Relaxed surfaces of CuBeO2 (P42/mmc)

Miller indices refer to the conventional cell with roughly a = 2.8 Å, c = 8.9 Å. A slab's termination, or an adsorbate's site, needn't be the most stable one. Unless it was free, the lattice is the bulk crystal's, which may come from another functional.

A (100) slab (8 Be, 8 Cu and 16 O atoms), relaxed in r2SCAN:
32
Lattice="2.7916 0 0 0 8.9162 0 0 0 25.3065" pbc="T T F"
O 0 5.636 7.072
Be 1.396 6.273 7.358
Cu 0 4.351 8.426
O 1.396 7.472 8.412
Cu 0 8.805 8.475
O 1.396 1.103 8.618
Be 1.396 2.14 9.839
O 0 3.061 9.783
O 0 5.768 9.892
Be 1.396 6.647 9.893
Cu 0 4.413 11.237
O 1.396 7.585 11.233
Cu 0 0.009 11.264
O 1.396 1.341 11.313
O 0 5.78 12.64
Be 1.396 6.679 12.629
Be 1.396 2.237 12.677
O 0 3.136 12.666
O 1.396 7.575 13.993
Cu 0 8.908 14.043
O 1.396 1.332 14.073
Cu 0 4.503 14.07
Be 1.396 2.269 15.413
O 0 3.149 15.414
O 0 5.855 15.524
Be 1.396 6.776 15.468
O 1.396 7.813 16.688
Cu 0 0.112 16.832
O 1.396 1.444 16.895
Cu 0 4.565 16.881
Be 1.396 2.643 17.948
O 0 3.28 18.234

A (100) slab (8 Be, 8 Cu and 16 O atoms), relaxed in r2SCAN with the first 16 atoms held:
32
Lattice="2.7916 0 0 0 8.9162 0 0 0 23.9107" pbc="T T F"
Cu 0 0 9.862
O 1.396 1.334 9.862
Cu 0 4.458 9.862
O 1.396 7.582 9.862
Be 1.396 2.229 11.257
O 0 3.124 11.257
O 0 5.793 11.257
Be 1.396 6.687 11.257
Cu 0 0 12.653
O 1.396 1.334 12.653
Cu 0 4.458 12.653
O 1.396 7.582 12.653
Be 1.396 2.229 14.049
O 0 3.124 14.049
O 0 5.793 14.049
Be 1.396 6.687 14.049
Cu 0 0 7.106
O 1.396 1.207 7.13
O 1.396 7.709 7.13
Cu 0 4.458 7.179
O 0 3.04 8.439
O 0 5.877 8.439
Be 1.396 2.173 8.457
Be 1.396 6.743 8.457
Cu 0 0 15.438
O 1.396 1.315 15.425
O 1.396 7.602 15.425
Cu 0 4.458 15.537
Be 1.396 2.448 16.563
Be 1.396 6.469 16.563
O 0 3.028 16.842
O 0 5.888 16.842

A (102) slab (10 Be, 10 Cu and 20 O atoms), relaxed in r2SCAN:
40
Lattice="2.7916 0 0 0 10.52 0 0 0 25.0206" pbc="T T F"
O 0 4.201 7.334
O 1.396 6.479 7.322
Be 1.396 4.926 7.737
Cu 0 2.468 7.764
Cu 0 7.582 7.806
O 0 0.528 7.993
Be 1.396 10.297 8.023
O 1.396 8.805 8.443
O 1.396 4.897 9.536
O 0 2.667 9.737
Cu 0 6.063 10.124
Be 1.396 8.732 10.121
Cu 0 0.86 10.167
Be 1.396 3.441 10.213
O 0 9.522 10.578
O 1.396 7.253 10.792
O 1.396 3.427 11.873
O 0 1.19 12.09
Be 1.396 7.234 12.439
Cu 0 4.594 12.51
Cu 0 9.854 12.51
Be 1.396 1.953 12.581
O 0 7.997 12.931
O 1.396 5.761 13.148
O 1.396 1.934 14.228
O 0 10.186 14.443
Be 1.396 5.747 14.808
Be 1.396 0.456 14.899
Cu 0 3.124 14.896
Cu 0 8.328 14.854
O 0 6.521 15.283
O 1.396 4.291 15.484
O 1.396 0.382 16.577
O 0 8.659 17.028
Be 1.396 9.41 16.997
Cu 0 1.605 17.215
Be 1.396 4.262 17.284
Cu 0 6.719 17.257
O 1.396 2.708 17.698
O 0 4.986 17.686

A (101) slab (8 Be, 8 Cu and 16 O atoms, net moment 0.4 μB), relaxed in r2SCAN with the first 12 atoms held:
32
Lattice="2.7916 0 0 0 9.343 0 0 0 24.7964" pbc="T T F"
O 0 4.277 10.532
O 1.396 8.948 10.532
Be 1.396 5.13 10.799
Cu 0 2.586 11.465
Be 1.396 0.042 12.131
O 0 0.896 12.398
O 1.396 5.567 12.398
Cu 0 6.841 12.797
O 0 3.443 13.196
O 1.396 8.114 13.196
Be 1.396 4.296 13.463
Cu 0 1.752 14.129
O 1.396 7.285 7.217
Cu 0 8.442 7.538
O 1.396 0.257 7.908
O 0 5.075 7.886
Be 1.396 5.887 8.097
Cu 0 3.5 8.766
Be 1.396 0.859 9.421
O 0 1.774 9.635
O 1.396 6.386 9.786
Cu 0 7.656 10.14
Be 1.396 8.641 14.746
O 0 0.114 15.01
O 1.396 4.768 15.086
Cu 0 6.085 15.496
Be 1.396 3.435 15.914
O 1.396 7.347 15.881
O 0 2.758 16.168
Cu 0 1.048 17.04
Be 1.396 8.202 17.26
O 0 8.661 17.754

A (201) slab (16 Be, 16 Cu and 32 O atoms, net moment 0.1 μB), relaxed in r2SCAN with the first 24 atoms held:
64
Lattice="2.7916 0 0 0 18.0495 0 0 0 24.9657" pbc="T T F"
Cu 0 8.377 10.518
O 1.396 9.696 10.724
Be 1.396 1.555 10.862
O 0 2.438 11.001
Cu 0 12.782 11.207
O 0 5.075 11.413
Be 1.396 5.959 11.552
O 1.396 15.868 11.69
Cu 0 17.186 11.897
O 1.396 0.455 12.103
Be 1.396 10.363 12.241
O 0 11.247 12.38
Cu 0 3.541 12.586
O 0 13.884 12.792
Be 1.396 14.768 12.931
O 1.396 6.627 13.069
Cu 0 7.945 13.276
O 1.396 9.264 13.482
Be 1.396 1.123 13.62
O 0 2.007 13.759
Cu 0 12.35 13.965
O 0 4.643 14.171
Be 1.396 5.527 14.31
O 1.396 15.436 14.448
O 0 14.637 7.274
O 0 2.054 7.401
Cu 0 3.88 7.574
O 1.396 7.562 7.646
Be 1.396 15.195 7.668
Cu 0 8.768 7.808
Be 1.396 1.668 8
O 1.396 9.965 8.019
Cu 0 13.123 8.376
O 0 5.459 8.557
Be 1.396 6.386 8.75
O 1.396 16.223 8.909
Cu 0 17.519 9.135
O 1.396 0.81 9.335
Be 1.396 10.752 9.446
O 0 11.656 9.541
Cu 0 4.01 9.857
O 0 14.31 10.085
Be 1.396 15.15 10.227
O 1.396 7.029 10.305
Cu 0 16.754 14.62
O 1.396 18.018 14.764
Be 1.396 9.952 14.96
O 0 10.816 15.092
Cu 0 3.044 15.443
O 0 13.462 15.629
Be 1.396 14.371 15.727
O 1.396 6.258 15.811
Cu 0 7.556 16.057
O 1.396 8.882 16.262
Be 1.396 0.738 16.424
O 0 1.481 16.461
Be 1.396 4.924 16.741
Cu 0 11.975 16.777
O 0 4.316 16.918
O 1.396 15.143 17.151
Cu 0 16.338 17.347
Be 1.396 9.898 17.501
O 1.396 17.517 17.489
O 0 10.475 17.889
